Relaxed crystal structures

Ag5HgSbO6 (P-31c), relaxed in r2SCAN+rVV10:
{"group": "P-31c", "cell": {"a": 5.901, "c": 12.308}, "sites": [["Ag", "4e", 0, 0, 0.1173], ["Ag", "6g", 0.5, 0, 0], ["Hg", "2c", "1/3", "2/3", 0.25], ["Sb", "2d", "2/3", "1/3", 0.25], ["O", "12i", 0.0464, 0.3946, 0.658]]}

Ag3Zn2SbO6 (C2/m), relaxed in r2SCAN+rVV10:
{"group": "C2/m", "cell": {"a": 5.341, "b": 9.244, "c": 6.515, "beta": 105.98}, "sites": [["Sb", "2a", 0, 0, 0], ["Zn", "4g", 0, 0.3333, 0], ["Ag", "2d", 0.5, 0, 0.5], ["Ag", "4h", 0.5, 0.337, 0.5], ["O", "4i", 0.3735, 0, 0.1672], ["O", "8j", 0.3976, 0.3409, 0.1672]]}

Y2SbO2 (I4/mmm), relaxed in r2SCAN+rVV10:
{"group": "I4/mmm", "cell": {"a": 3.829, "c": 13.217}, "sites": [["Sb", "2a", 0, 0, 0], ["Y", "4e", 0, 0, 0.3342], ["O", "4d", 0, 0.5, 0.25]]}

Sc2SbO2 (I4/mmm), relaxed in r2SCAN+rVV10:
{"group": "I4/mmm", "cell": {"a": 3.614, "c": 12.521}, "sites": [["Sb", "2a", 0, 0, 0], ["Sc", "4e", 0, 0, 0.33], ["O", "4d", 0, 0.5, 0.25]]}

Lu2SbO2 (I4/mmm), relaxed in r2SCAN+rVV10:
{"group": "I4/mmm", "cell": {"a": 3.747, "c": 12.935}, "sites": [["Sb", "2a", 0, 0, 0], ["Lu", "4e", 0, 0, 0.3343], ["O", "4d", 0, 0.5, 0.25]]}

LiAg4SbO4 (P2/c), relaxed in r2SCAN+rVV10:
{"group": "P2/c", "cell": {"a": 8.4, "b": 6.046, "c": 5.167, "beta": 103.09}, "sites": [["Sb", "2e", 0, 0.1427, 0.25], ["Li", "2e", 0, 0.6131, 0.25], ["O", "4g", 0.1282, 0.1086, 0.6269], ["O", "4g", 0.145, 0.6384, 0.6563], ["Ag", "4g", 0.3682, 0.1311, 0.03], ["Ag", "4g", 0.3628, 0.6203, 0.0405]]}

AcSbO (P4/nmm), relaxed in r2SCAN+rVV10:
{"group": "P4/nmm", "origin": 2, "cell": {"a": 4.377, "c": 8.158}, "sites": [["O", "2a", 0.75, 0.25, 0], ["Sb", "2b", 0.75, 0.25, 0.5], ["Ac", "2c", 0.25, 0.25, 0.1489]]}

Ac2BiSbO2 (P-4m2), relaxed in r2SCAN+rVV10:
{"group": "P-4m2", "cell": {"a": 4.423, "c": 8.176}, "sites": [["O", "1a", 0, 0, 0], ["O", "1b", 0.5, 0.5, 0], ["Sb", "1c", 0.5, 0.5, 0.5], ["Bi", "1d", 0, 0, 0.5], ["Ac", "2g", 0, 0.5, 0.146]]}

Ac4BiSb3O4 (Pmm2), relaxed in r2SCAN+rVV10:
{"group": "Pmm2", "cell": {"a": 8.797, "b": 4.395, "c": 8.176}, "sites": [["O", "1a", 0, 0, -0.0021], ["O", "1c", 0.5, 0, 0], ["O", "2f", 0.2503, 0.5, -0.001], ["Bi", "1a", 0, 0, 0.4983], ["Sb", "1c", 0.5, 0, 0.4995], ["Sb", "2f", 0.2551, 0.5, 0.4991], ["Ac", "1b", 0, 0.5, 0.1447], ["Ac", "1d", 0.5, 0.5, 0.1483], ["Ac", "2e", 0.2514, 0, 0.8514]]}

Ac4BiSb3O4 (Pm), relaxed in r2SCAN+rVV10:
{"group": "Pm", "cell": {"a": 8.696, "b": 4.315, "c": 8.27, "beta": 93.05}, "sites": [["O", "1a", 0, 0, 0], ["O", "1a", 0.5012, 0, 0.0018], ["O", "1b", 0.2508, 0.5, 0.0041], ["O", "1b", 0.7503, 0.5, 0.0017], ["Ac", "1b", 0.0058, 0.5, 0.1472], ["Ac", "1b", 0.5094, 0.5, 0.1495], ["Ac", "1a", 0.2441, 0, 0.8569], ["Ac", "1a", 0.7422, 0, 0.8518], ["Bi", "1a", 0.2665, 0, 0.448], ["Sb", "1a", 0.7698, 0, 0.4478], ["Sb", "1b", 0.4933, 0.5, 0.5587], ["Sb", "1b", 0.985, 0.5, 0.557]]}

Ac4BiSb3O4 (Cm), relaxed in r2SCAN+rVV10:
{"group": "Cm", "cell": {"a": 8.715, "b": 8.635, "c": 8.25, "beta": 93.4}, "sites": [["O", "2a", 0, 0, 0], ["O", "2a", 0.5003, 0, -0.0007], ["O", "4b", 0.2499, 0.2502, 0.0021], ["Ac", "4b", 0.0078, 0.2503, 0.1472], ["Ac", "2a", 0.2417, 0, 0.8543], ["Ac", "2a", 0.7423, 0, 0.8519], ["Bi", "2a", 0.2668, 0, 0.4452], ["Sb", "2a", 0.7745, 0, 0.4467], ["Sb", "4b", 0.9874, 0.2461, 0.5585]]}
